Relaxed structures: In0.625Ga0.375As/InAs0.1875P0.8125 on InP(001)

Each layer is strained to the substrate's lattice, and an alloy is one quasirandom cell.

A superlattice of the two layers (As29Ga7In41P19), relaxed in r2SCAN:
96
Lattice="8.3226 0 0 0 8.3226 0 0 0 35.784" pbc="T T T"
Ga 4.162 4.165 0.684
In 4.148 8.322 0.718
In 8.321 4.202 0.772
In 0.013 8.277 0.76
As 2.21 4.17 2.183
As 6.111 4.169 2.163
As 2.092 8.314 2.319
As 6.23 8.314 2.277
In 2.126 2.125 3.815
In 6.199 2.118 3.767
In 2.138 6.197 3.833
In 6.187 6.204 3.784
As 8.298 2.189 5.303
As 8.298 6.133 5.305
As 4.19 2.078 5.427
As 4.19 6.244 5.45
Ga 8.275 4.161 6.744
Ga 4.202 0.004 6.787
In 8.276 0 6.755
Ga 4.193 4.156 6.77
As 2.07 4.159 8.018
As 2.18 0.001 8.13
As 6.235 4.16 8.191
As 6.136 0.001 8.304
In 2.114 2.12 9.622
Ga 6.2 2.118 9.622
In 2.114 6.202 9.62
Ga 6.2 6.204 9.621
As 8.22 2.08 11.001
As 8.22 6.242 11.002
As 4.258 2.191 11.129
As 4.257 6.131 11.129
In 4.206 0 12.577
In 8.273 0.001 12.567
Ga 4.211 4.161 12.594
In 8.293 4.16 12.563
As 2.179 4.159 13.991
As 2.074 0.002 14.076
As 6.16 4.158 14.069
As 6.244 0.002 14.181
In 2.103 2.102 15.622
In 2.097 6.22 15.613
In 6.227 2.117 15.684
In 6.234 6.205 15.674
As 0.018 2.115 17.199
As 4.149 2.094 17.237
As 0.019 6.208 17.196
As 4.149 6.229 17.212
In 8.29 -0.001 18.727
In 0.018 4.162 18.811
In 4.148 4.174 18.802
In 4.197 8.31 18.761
P 6.239 4.172 20.245
P 2.089 4.174 20.289
As 2.077 8.311 20.268
P 6.249 8.31 20.252
In 6.208 2.088 21.697
In 6.245 6.232 21.739
In 2.125 2.115 21.767
In 2.082 6.208 21.81
P 4.188 2.096 23.24
As 8.306 2.095 23.239
P 4.185 6.228 23.24
P 8.303 6.225 23.241
In 4.207 0 24.685
In 4.174 4.164 24.733
In 8.279 8.281 24.722
In 8.316 4.2 24.771
P 2.09 4.168 26.212
P 6.237 4.167 26.218
As 2.09 8.319 26.209
P 6.234 8.317 26.217
In 2.078 2.12 27.72
In 6.247 2.086 27.674
In 2.083 6.205 27.728
In 6.242 6.238 27.683
P 4.179 2.095 29.155
P 8.307 2.087 29.171
P 4.179 6.229 29.155
P 8.308 6.238 29.172
In 8.282 0.002 30.639
In 4.177 4.168 30.63
In 8.308 4.162 30.647
In 4.202 8.318 30.589
P 2.09 4.172 32.079
P 6.234 4.17 32.112
As 2.107 8.315 32.128
P 6.215 8.314 32.133
In 2.143 2.145 33.593
In 6.182 2.095 33.571
In 2.101 6.18 33.628
In 6.219 6.226 33.606
P 8.319 6.234 35.046
As 8.32 2.084 35.054
P 4.165 2.182 35.131
P 4.163 6.143 35.127
